Relaxed point defects in Mg3CdS4 (P-43m)

Each is one defect in a periodic cell, named by the atoms that it adds and removes. Nearby atoms may have rearranged, and its site needn't be the most stable one. Unless it was free, the lattice is the bulk crystal's, which may come from another functional.

Cu in place of one Mg atom (Cd12CuMg35S48, charge +1, atomic moments summing to 1.5 μB), loosely relaxed in r2SCAN:
96
Lattice="5.7138 11.4276 5.7138 5.7138 5.7138 -11.4276 -5.7138 11.4276 -5.7138" pbc="T T T"
S 1.416 18.716 -15.554
Mg 2.856 11.421 -14.278
Mg 2.871 17.159 -14.244
S 4.259 12.869 -12.869
S 1.468 15.678 -12.896
S 4.227 24.314 -12.892
Cd 0.028 17.186 -11.46
Cd 5.682 5.765 -11.387
Cd -0.015 11.437 -11.422
Cd 5.733 11.408 -11.396
Mg 2.862 14.283 -11.42
Mg 2.883 19.973 -11.431
S 1.471 12.896 -9.951
S -1.459 15.715 -9.999
S 4.246 15.683 -9.965
S 1.466 18.628 -9.964
S 4.238 21.389 -9.972
S 4.282 9.863 -9.866
S 7.177 12.889 -9.941
S 7.187 24.329 -9.944
Cu 5.715 8.6 -8.581
Mg -2.872 11.447 -8.563
Mg 2.841 11.427 -8.551
Mg -0.004 14.305 -8.575
Mg 5.714 14.306 -8.57
Mg 2.862 17.151 -8.573
Mg 8.566 17.158 -8.565
Mg 5.711 20.009 -8.569
Mg 2.854 22.846 -8.571
Mg 5.711 25.709 -8.567
S 4.315 7.297 -7.292
S 7.14 9.849 -7.266
S 1.446 9.971 -7.184
S -1.49 12.921 -7.167
S 4.253 12.89 -7.197
S 1.471 15.684 -7.186
S 7.182 15.688 -7.178
S 4.23 18.632 -7.185
S 9.96 18.638 -7.171
S 1.463 21.391 -7.179
S 7.182 21.394 -7.165
S 4.234 24.329 -7.19
Mg -2.867 8.583 -5.699
Mg 2.85 8.611 -5.732
Cd -0.009 11.45 -5.703
Cd 5.696 11.404 -5.743
Mg -2.85 14.328 -5.693
Mg 2.862 14.292 -5.721
Mg 8.562 14.289 -5.72
Cd 0.019 17.165 -5.71
Cd 5.695 17.155 -5.723
Mg 2.847 20.012 -5.703
Mg 8.544 19.986 -5.705
S 1.484 7.188 -4.272
S 4.254 9.953 -4.255
S 1.486 12.897 -4.251
S 7.178 12.867 -4.276
S -1.483 9.979 -4.231
S -1.445 15.679 -4.238
S 4.246 15.677 -4.25
S 9.957 15.683 -4.238
S 1.464 18.632 -4.22
S 7.156 18.629 -4.238
S 4.227 21.407 -4.234
Mg -0.001 2.87 -2.867
Mg 2.862 5.728 -2.862
Mg 0.004 8.568 -2.857
Mg 2.861 11.428 -2.854
Mg 0.03 14.29 -2.858
Mg 5.719 14.286 -2.872
Mg -2.846 17.13 -2.875
Mg 2.857 17.146 -2.857
Mg 8.562 17.171 -2.892
Mg 5.682 20.013 -2.852
Mg 5.712 8.575 -2.842
Mg -0.012 20.018 -2.833
S 1.466 4.252 -1.46
S 4.239 7.186 -1.462
S 1.474 9.951 -1.469
S -1.439 12.905 -1.47
S 4.253 12.902 -1.478
S 1.477 15.681 -1.467
S 7.199 15.699 -1.489
S 4.226 18.626 -1.462
S 1.448 21.436 -1.419
Mg 2.859 8.576 0.011
Cd 0.023 11.432 0.009
Cd 5.711 11.436 0.006
Mg 2.864 14.289 -0.007
Mg 8.568 14.297 -0.013
Cd 0.01 17.147 0.002
Cd 5.701 17.148 -0.012
S 4.239 9.971 1.483
S 1.476 12.916 1.475
S 7.185 12.917 1.467
S 4.245 15.681 1.467

As in place of one S atom (AsCd6Mg18S23, charge +1), relaxed in r2SCAN:
48
Lattice="-5.7138 -5.7138 5.7138 -5.7138 5.7138 5.7138 -5.7138 0 -11.4276" pbc="T T T"
S -7.18 -1.423 -9.881
S -7.352 1.404 -7.114
Mg -8.453 -2.632 -5.849
Cd -5.577 0.091 -5.833
Mg -8.684 2.861 -5.675
Cd -11.492 -5.469 -5.467
S -6.94 -1.432 -4.363
S -9.995 1.398 -4.226
As -9.619 -3.951 -3.945
Mg -8.496 -0.128 -3.06
Mg -11.936 -2.956 -2.979
Mg -2.804 0.015 -2.865
Mg -5.69 2.744 -2.889
Mg -11.374 2.874 -2.868
S -9.746 -2.239 -2.253
S -7.226 1.354 -1.548
S -12.888 1.496 -1.514
S -9.886 4.187 -1.458
S -4.178 -1.397 -1.429
S -15.772 -1.321 -1.276
Mg -8.461 -3.006 -0.149
Cd -5.716 0.018 0.012
Mg -8.487 2.806 -0.021
Cd -11.768 0.346 0.345
S -9.867 -4.226 1.406
S -7.255 -1.482 1.359
S -12.87 -1.557 1.452
S -9.885 1.458 1.463
S -4.315 1.525 1.512
S -7.155 4.233 1.471
Mg -5.803 -2.83 2.82
Mg -2.986 -0.015 2.849
Mg -8.563 -0.056 2.862
Mg -11.286 2.918 2.872
Mg -14.074 -0.119 3.041
Mg -5.738 2.922 2.966
S -10.006 -1.513 4.184
S -4.36 -1.446 4.228
S -7.197 -4.203 4.287
S -12.624 1.403 4.258
S -7.231 1.472 4.256
Mg -8.686 -2.864 5.676
Cd -5.798 -0.003 5.732
Mg -8.549 2.894 5.749
Cd -11.283 -0.058 5.812
S -7.409 -1.384 7.142
S -9.955 1.542 7.232
Mg -8.691 0.045 8.652

As in place of one S atom (AsCd6Mg18S23, charge +3), loosely relaxed in r2SCAN:
48
Lattice="-5.7138 -5.7138 5.7138 -5.7138 5.7138 5.7138 -5.7138 0 -11.4276" pbc="T T T"
S -7.39 1.362 -7.11
Cd -5.528 0.182 -5.904
Mg -8.388 -2.526 -5.669
Mg -8.754 2.794 -5.707
S -6.904 -1.208 -4.325
S -10.063 1.456 -4.215
As -9.38 -3.449 -3.242
Mg -8.414 0.158 -3.029
Mg -2.859 0.011 -2.906
Mg -5.577 2.733 -2.945
Mg -11.492 2.818 -2.84
Mg -11.93 -2.733 -2.585
S -7.521 -4.102 -2.017
S -9.812 -1.593 -1.876
S -4.204 -1.461 -1.492
S -7.128 1.53 -1.511
S -13.003 1.519 -1.396
S -9.984 4.1 -1.425
Mg -8.498 -2.771 -0.061
Cd -5.675 0.023 -0.065
Mg -8.566 2.735 0.025
Cd -11.66 0.216 0.185
S -9.789 -4.199 1.337
S -12.798 -1.666 1.315
S -7.138 -1.445 1.393
S -4.27 1.47 1.447
S -1.546 -1.512 1.517
S -9.932 1.373 1.478
S -7.224 4.188 1.466
Mg -11.296 2.988 2.701
Mg -3 -0.053 2.839
Mg -5.751 -2.842 2.851
Mg -8.504 -0.051 2.863
Mg -5.743 2.773 2.857
Mg -13.883 -0.676 3.169
S -7.217 -4.224 4.227
S -9.97 -1.497 4.183
S -4.284 4.253 4.221
S -4.307 -1.516 4.297
S -7.2 1.441 4.261
Cd -6.088 5.398 5.445
Mg -8.601 -2.884 5.715
Cd -5.752 -0.024 5.725
Mg -8.603 2.815 5.687
Cd -11.149 -0.334 5.998
S -7.3 -1.422 7.19
S -10.021 1.496 7.165
Mg -8.646 0.081 8.594

As in place of one S atom (AsCd6Mg18S23, charge +2, atomic moments summing to 0.5 μB), relaxed in r2SCAN:
48
Lattice="-5.7138 -5.7138 5.7138 -5.7138 5.7138 5.7138 -5.7138 0 -11.4276" pbc="T T T"
S -9.974 -1.495 -7.164
S -7.265 1.446 -7.206
Mg -8.339 -2.619 -5.76
Cd -5.603 0.167 -5.827
Cd -11.428 -0.028 -5.703
Mg -8.629 2.802 -5.73
S -7.05 -1.201 -4.291
S -10.006 1.483 -4.261
As -9.343 -3.827 -3.609
Mg -5.681 -2.714 -3.006
Mg -2.883 0.023 -2.882
Mg -8.548 0.111 -2.889
Mg -11.472 2.792 -2.867
Mg -5.66 2.783 -2.899
Mg -11.603 -2.698 -2.631
S -7.657 -4.005 -2.033
S -4.239 -1.472 -1.489
S -9.988 -1.297 -1.479
S -12.942 1.478 -1.455
S -7.153 1.511 -1.467
S -10.039 4.089 -1.37
Mg -8.627 -2.71 -0.049
Cd -5.704 0.002 -0.039
Cd -11.475 0.099 0.047
Mg -8.574 2.749 0.055
S -9.853 -4.191 1.398
S -12.834 -1.587 1.379
S -7.153 -1.475 1.426
S -4.261 1.461 1.441
S -1.534 -1.517 1.497
S -9.969 1.435 1.538
S -7.221 4.205 1.497
Mg -2.934 -0.012 2.841
Mg -5.721 -2.849 2.853
Mg -8.526 -0.025 2.853
Mg -5.729 2.769 2.858
Mg -14.17 -0.532 3.012
S -7.178 -4.247 4.238
S -9.924 -1.522 4.204
S -4.243 4.224 4.205
S -7.185 1.437 4.266
Cd -6.021 5.377 5.447
Mg -8.55 -2.896 5.733
Mg -8.614 2.807 5.679
Cd -11.159 -0.351 5.97
S -7.21 -1.465 7.191
S -10.002 1.461 7.166
Mg -8.579 0.036 8.573

As in place of one S atom (AsCd12Mg36S47, charge -1), relaxed in r2SCAN:
96
Lattice="5.7138 11.4276 5.7138 5.7138 5.7138 -11.4276 -5.7138 11.4276 -5.7138" pbc="T T T"
Cd 0.083 17.243 -17.05
As 1.537 18.691 -15.601
Mg 2.862 11.447 -14.274
Mg 0.001 14.321 -14.286
Mg 2.859 22.847 -14.279
Mg 2.892 17.113 -14.243
S 4.262 12.891 -12.875
S 4.239 24.338 -12.897
S 1.484 15.636 -12.847
S 4.292 18.619 -12.846
Cd 0.017 17.179 -11.471
Mg 2.882 8.583 -11.421
Cd 5.731 11.403 -11.405
Cd 0.009 11.455 -11.419
Mg 2.883 14.278 -11.405
Cd 5.743 17.158 -11.395
Mg 2.862 20.017 -11.442
Cd 5.716 22.883 -11.421
S -1.448 15.707 -9.977
S 1.479 18.634 -9.959
S 4.194 10.021 -9.935
S 1.477 12.921 -9.948
S 7.192 12.907 -9.946
S 4.26 15.681 -9.938
S 7.205 18.629 -9.932
S 4.251 21.405 -9.95
S 7.189 24.341 -9.948
Mg 2.882 5.729 -8.571
Mg 0.003 8.594 -8.558
Mg 0.019 14.326 -8.589
Mg 5.722 14.289 -8.555
Mg 2.872 17.169 -8.574
Mg 8.586 17.153 -8.55
Mg 5.727 20.023 -8.564
Mg 2.868 22.88 -8.565
Mg 5.678 8.626 -8.53
Mg -2.864 11.443 -8.539
Mg 2.832 11.462 -8.54
S 1.446 9.994 -7.157
S -1.429 12.934 -7.23
S 4.233 12.931 -7.161
S 1.489 15.703 -7.188
S 7.182 15.681 -7.173
S 4.255 18.637 -7.177
S 9.942 18.624 -7.194
S 1.478 21.413 -7.175
S 7.187 21.408 -7.17
S 4.25 24.345 -7.174
S 4.192 7.22 -7.138
S 7.174 10.027 -7.122
Mg 2.863 2.88 -5.705
Cd 0.002 5.742 -5.699
Mg -2.865 8.609 -5.708
Mg 2.833 8.612 -5.69
Cd -0.049 11.465 -5.692
Cd 5.709 11.478 -5.675
Mg -2.821 14.341 -5.746
Mg 2.848 14.314 -5.695
Mg 8.58 14.3 -5.699
Cd 0.036 17.192 -5.715
Cd 5.73 17.168 -5.701
Mg 2.875 20.033 -5.705
S -1.412 15.741 -4.251
S 1.475 7.207 -4.232
S -1.425 9.923 -4.225
S 4.236 9.989 -4.221
S 1.464 12.92 -4.232
S 7.184 12.933 -4.211
S 4.248 15.7 -4.232
S 9.941 15.669 -4.242
S 1.497 18.648 -4.239
S 7.189 18.636 -4.229
S 4.255 21.416 -4.235
Mg 2.883 5.748 -2.878
Mg 5.729 8.6 -2.862
Mg 0 2.87 -2.827
Mg 0.018 8.564 -2.827
Mg 2.849 11.454 -2.839
Mg -0.018 14.304 -2.849
Mg 5.718 14.319 -2.834
Mg 2.857 17.166 -2.842
Mg 0.01 20.015 -2.842
S 1.486 4.308 -1.516
S 4.262 7.217 -1.477
S 4.245 12.922 -1.455
S 1.473 15.691 -1.459
S 7.186 15.702 -1.452
S 4.246 18.632 -1.458
S 1.465 21.384 -1.48
S 1.485 9.967 -1.45
Mg 2.868 8.575 0.012
Cd 5.721 11.454 0.02
Mg 2.858 14.309 0.017
S 4.25 9.967 1.473
S 7.192 12.922 1.481
S 4.251 15.694 1.478

As in place of one S atom (AsCd12Mg36S47, atomic moments summing to 0.5 μB), relaxed in r2SCAN:
96
Lattice="5.7138 11.4276 5.7138 5.7138 5.7138 -11.4276 -5.7138 11.4276 -5.7138" pbc="T T T"
Mg 0.007 14.323 -14.301
Mg 3.004 17.106 -14.135
S 1.492 15.651 -12.866
Mg 2.877 14.251 -11.42
Cd 0.011 17.135 -11.428
Mg 2.851 20.005 -11.42
S 4.216 9.95 -9.952
S 1.485 12.877 -9.971
S -1.463 15.662 -9.965
S 4.25 15.653 -9.954
S 1.471 18.608 -9.957
S 4.233 21.407 -9.961
Mg 2.844 11.419 -8.562
Mg 0.041 14.29 -8.612
Mg 5.714 14.261 -8.568
Mg 2.862 17.134 -8.578
Mg 5.699 20.012 -8.579
Mg 2.853 22.873 -8.571
Mg 5.567 8.534 -8.473
S -1.39 12.851 -7.278
S 1.463 9.948 -7.177
S 7.152 9.932 -7.19
S 4.237 12.887 -7.18
S 1.472 15.673 -7.185
S 7.175 15.664 -7.19
S 4.237 18.612 -7.196
S 1.462 21.397 -7.191
S 7.155 21.413 -7.194
S 4.237 24.362 -7.202
S 4.15 7.137 -7.105
Mg -2.757 14.249 -5.86
Cd 11.344 17.271 -5.794
Mg -2.874 8.611 -5.706
Mg 2.816 8.576 -5.673
Cd -0.001 11.421 -5.702
Cd 5.718 11.431 -5.708
Mg 2.856 14.283 -5.714
Mg 8.577 14.288 -5.723
Cd 0.006 17.146 -5.709
Cd 5.708 17.145 -5.727
Mg 2.849 20.001 -5.729
Mg 8.532 20.021 -5.726
Cd 5.688 22.882 -5.729
S -1.476 15.647 -4.275
S 4.236 15.683 -4.251
S 9.966 15.704 -4.275
S 7.172 18.613 -4.251
S 4.238 21.387 -4.268
S 1.457 7.165 -4.229
S -1.44 9.939 -4.221
S 4.242 9.959 -4.24
As -4.189 12.876 -4.191
S 1.471 12.894 -4.244
S 7.179 12.91 -4.248
S 1.465 18.624 -4.247
Mg 2.865 5.706 -2.87
Mg 5.714 8.569 -2.858
Mg 2.849 11.42 -2.851
Mg 0.008 14.291 -2.862
Mg 5.697 14.287 -2.864
Mg -2.872 17.103 -2.871
Mg 8.547 17.126 -2.87
Mg 2.856 17.16 -2.859
Mg 5.705 20.008 -2.869
Mg 2.844 22.841 -2.878
Mg 0.007 8.538 -2.837
Mg -0.01 20.002 -2.849
S 1.477 4.236 -1.498
S -1.459 7.151 -1.46
S 4.247 7.174 -1.477
S 1.474 9.938 -1.462
S 4.231 12.898 -1.476
S 1.466 15.694 -1.48
S 7.157 15.674 -1.475
S -1.49 18.596 -1.489
S 4.224 18.649 -1.475
S 1.438 21.419 -1.461
S -1.387 12.926 -1.387
Cd 0.01 5.669 0.01
Mg 2.86 8.547 0.001
Cd 0.047 11.404 0.047
Cd 5.7 11.432 -0.004
Mg 2.848 14.298 -0.013
Mg 8.558 14.295 -0.008
Cd -0.003 17.158 -0.002
Cd 5.697 17.169 -0.024
S 4.232 15.698 1.443
S 1.467 7.161 1.467
S 4.237 9.95 1.462
S 1.475 12.92 1.476
S 7.177 12.899 1.459
S 1.464 18.633 1.464
Mg 2.829 11.413 2.83
Mg 5.702 14.307 2.819
Mg 2.844 17.152 2.845
S 4.161 12.957 4.162

Na in place of one Mg atom (Cd6Mg17NaS24, charge +1), relaxed in r2SCAN:
48
Lattice="-5.7138 -5.7138 5.7138 -5.7138 5.7138 5.7138 -5.7138 0 -11.4276" pbc="T T T"
S -7.231 -1.497 -9.863
S -9.998 4.249 -7.135
S -7.48 1.267 -6.939
Cd -5.607 0.092 -5.823
Mg -8.507 -2.621 -5.649
Mg -8.733 2.79 -5.606
S -6.888 -1.455 -4.299
S -10.052 1.388 -4.118
S -9.608 -3.623 -3.6
Mg -8.409 -0.065 -3.045
Mg -2.872 0.028 -2.952
Mg -5.723 2.831 -2.939
Na -12.036 -2.805 -2.789
Mg -11.435 2.852 -2.778
S -9.573 -2.112 -2.105
S -7.176 1.418 -1.551
S -4.137 -1.419 -1.451
S -9.901 4.257 -1.508
S -13.006 1.534 -1.403
Mg -8.354 -2.993 -0.082
Mg -8.499 2.857 -0.076
Cd -5.69 0.006 -0.045
Cd -11.734 0.317 0.315
S -9.898 -4.171 1.372
S -7.197 -1.444 1.39
S -9.861 1.451 1.407
S -7.163 4.234 1.45
S -12.982 -1.463 1.464
S -4.258 1.443 1.466
Mg -5.714 2.83 2.829
Mg -5.795 -2.813 2.855
Mg -2.994 -0.054 2.927
Mg -8.542 -0.029 2.856
Mg -11.246 2.876 2.883
Mg -14.141 0.046 3.03
S -9.979 -1.519 4.137
S -7.248 -4.221 4.227
S -7.209 1.511 4.22
S -4.369 -1.508 4.32
S -12.584 1.387 4.276
Cd -6.109 5.426 5.46
Mg -8.667 -2.846 5.686
Cd -5.806 0.028 5.737
Cd -11.248 -0.118 5.792
Mg -8.594 2.817 5.751
S -7.506 -1.248 7.02
S -10.028 1.545 7.234
Mg -8.687 0.081 8.6

Na in place of one Mg atom (Cd6Mg17NaS24, charge +3, atomic moments summing to 1.3 μB), relaxed in r2SCAN:
48
Lattice="-5.7138 -5.7138 5.7138 -5.7138 5.7138 5.7138 -5.7138 0 -11.4276" pbc="T T T"
S -7.222 -1.489 -9.85
S -7.485 1.25 -6.9
Cd -5.601 0.067 -5.776
Mg -8.506 -2.604 -5.729
Mg -8.763 2.829 -5.591
S -6.939 -1.474 -4.251
S -10.099 1.404 -4.141
S -9.6 -3.667 -3.628
Mg -8.387 0.087 -3.107
Mg -2.845 0.037 -2.94
Na -12.086 -2.782 -2.798
Mg -11.455 2.861 -2.76
S -9.393 -2.2 -2.234
S -7.16 1.431 -1.543
S -9.93 4.232 -1.458
S -4.107 -1.41 -1.447
S -12.997 1.518 -1.388
Cd -5.671 0.001 -0.058
Mg -8.48 2.849 -0.054
Mg -8.304 -3.058 0.004
Cd -11.747 0.345 0.379
S -9.91 -4.181 1.384
S -7.18 -1.438 1.374
S -9.846 1.456 1.413
S -12.976 -1.481 1.466
S -4.255 1.449 1.466
S -7.156 4.233 1.464
Mg -11.426 -2.875 2.787
Mg -5.797 -2.808 2.839
Mg -8.544 -0.044 2.829
Mg -5.706 2.825 2.83
Mg -2.994 -0.05 2.884
Mg -11.184 2.87 2.897
Mg -14.127 -0.058 3.074
S -9.976 -1.495 4.138
S -7.224 -4.202 4.232
S -12.597 1.39 4.24
S -7.239 1.502 4.228
S -4.376 -1.474 4.303
S -4.291 4.236 4.292
Cd -6.136 5.402 5.439
Mg -8.714 -2.893 5.637
Cd -5.801 0.034 5.712
Cd -11.273 -0.119 5.786
Mg -8.594 2.835 5.781
S -7.588 -1.181 6.974
S -10.033 1.538 7.222
Mg -8.752 0.126 8.67

Na in place of one Mg atom (Cd6Mg17NaS24, charge +2, atomic moments summing to 0.6 μB), loosely relaxed in r2SCAN:
48
Lattice="-5.7138 -5.7138 5.7138 -5.7138 5.7138 5.7138 -5.7138 0 -11.4276" pbc="T T T"
S -7.231 -1.498 -9.862
S -10.001 4.239 -7.137
S -7.511 1.231 -6.897
Cd -5.589 0.074 -5.798
Mg -8.531 -2.634 -5.65
Mg -8.765 2.822 -5.578
S -6.926 -1.443 -4.279
S -10.081 1.393 -4.123
S -9.652 -3.633 -3.596
Mg -8.419 -0.006 -3.044
Mg -2.862 0.036 -2.954
Mg -11.455 2.855 -2.762
Na -12.079 -2.769 -2.736
S -9.544 -2.121 -2.141
S -4.127 -1.411 -1.457
S -7.169 1.431 -1.549
S -9.914 4.248 -1.495
S -13.011 1.53 -1.385
Mg -8.344 -3.006 -0.076
Cd -5.689 0.001 -0.058
Mg -8.49 2.858 -0.07
Cd -11.735 0.328 0.345
S -9.9 -4.167 1.369
S -7.193 -1.447 1.376
S -9.853 1.459 1.408
S -12.981 -1.47 1.464
S -4.261 1.441 1.468
S -7.161 4.236 1.453
Mg -11.429 -2.876 2.779
Mg -5.797 -2.811 2.84
Mg -8.543 -0.038 2.838
Mg -5.716 2.828 2.826
Mg -3.011 -0.072 2.892
Mg -11.225 2.879 2.882
Mg -14.152 0.02 3.031
S -9.97 -1.511 4.142
S -7.235 -4.213 4.225
S -12.596 1.39 4.245
S -7.219 1.501 4.221
S -4.373 -1.503 4.321
Cd -6.121 5.417 5.452
Mg -8.69 -2.883 5.663
Cd -5.802 0.03 5.723
Cd -11.271 -0.113 5.776
Mg -8.597 2.825 5.751
S -7.549 -1.22 7.006
S -10.028 1.539 7.221
Mg -8.726 0.112 8.644

Na in place of one Mg atom (Cd12Mg35NaS48, charge -1), relaxed in r2SCAN:
96
Lattice="5.7138 11.4276 5.7138 5.7138 5.7138 -11.4276 -5.7138 11.4276 -5.7138" pbc="T T T"
Mg 2.85 11.433 -14.279
Mg -0.002 14.3 -14.283
S 1.467 15.674 -12.889
S 4.245 18.604 -12.888
Cd 0.009 11.437 -11.432
Cd 5.683 11.42 -11.421
Mg 2.85 14.285 -11.431
Cd 5.708 17.137 -11.425
Cd -0.032 17.152 -11.438
Mg 2.871 20.016 -11.411
Cd 5.703 22.868 -11.422
S 4.109 10.053 -10.056
S 1.447 12.926 -9.963
S 4.249 15.659 -9.953
S 1.476 18.601 -9.956
S -1.48 15.66 -9.939
S 7.185 18.597 -9.95
S 4.267 21.392 -9.931
Mg 0.009 8.569 -8.571
Na 5.713 8.571 -8.575
Mg -2.846 11.425 -8.57
Mg 2.833 11.439 -8.587
Mg -0.002 14.297 -8.573
Mg 5.712 14.255 -8.571
Mg 2.855 17.132 -8.578
Mg 8.574 17.125 -8.565
Mg 5.713 19.987 -8.57
Mg 2.859 22.866 -8.574
S 1.461 9.959 -7.177
S -1.446 12.895 -7.208
S 4.231 12.895 -7.175
S 1.472 15.674 -7.18
S 7.175 15.656 -7.186
S 4.243 18.597 -7.186
S 9.949 18.597 -7.186
S 1.47 21.39 -7.187
S 7.157 21.388 -7.208
S 4.239 24.335 -7.179
S 4.107 7.085 -7.094
S 7.312 10.058 -7.086
Mg 2.851 2.862 -5.705
Cd 0.003 5.718 -5.7
Mg -2.854 8.575 -5.717
Mg 2.837 8.551 -5.698
Cd -5.689 11.429 -5.707
Cd -0.011 11.426 -5.715
Cd 5.737 11.422 -5.719
Mg -2.845 14.265 -5.727
Mg 2.849 14.276 -5.712
Mg 8.573 14.28 -5.707
Cd -0.004 17.143 -5.718
Cd 5.714 17.131 -5.711
Mg 2.865 20 -5.724
Mg 8.551 20.009 -5.729
S -4.118 12.795 -4.339
S -1.464 15.678 -4.25
S 1.48 18.61 -4.258
S 4.252 21.384 -4.255
S 1.448 7.178 -4.209
S -1.446 9.932 -4.248
S 4.236 9.966 -4.242
S 1.458 12.9 -4.236
S 7.179 12.92 -4.22
S 4.23 15.669 -4.242
S 9.953 15.671 -4.249
S 7.174 18.599 -4.249
Mg 2.851 5.706 -2.853
Mg 5.717 8.573 -2.878
Mg -2.844 11.407 -2.87
Mg 2.848 11.423 -2.86
Mg -0.016 14.287 -2.85
Mg 5.691 14.277 -2.85
Mg 2.851 17.141 -2.853
Mg 0.018 20.004 -2.872
Mg -0.005 2.854 -2.839
Mg -0.003 8.569 -2.843
Mg 8.545 17.114 -2.839
Mg -2.837 17.158 -2.839
S 1.468 4.246 -1.465
S -1.483 7.202 -1.483
S 4.25 7.188 -1.481
S 1.471 9.958 -1.462
S 4.223 12.893 -1.462
S 7.141 15.642 -1.454
S 1.462 15.675 -1.46
S -1.44 18.645 -1.472
S 4.246 18.605 -1.471
S 1.483 21.37 -1.495
Mg 2.859 8.563 -0.004
Cd 5.716 11.435 -0.003
Mg 2.847 14.285 0.012
S 1.478 7.181 1.46
S 4.25 9.955 1.459
S 7.179 12.892 1.477
S 4.237 15.67 1.477
S 1.469 18.62 1.469
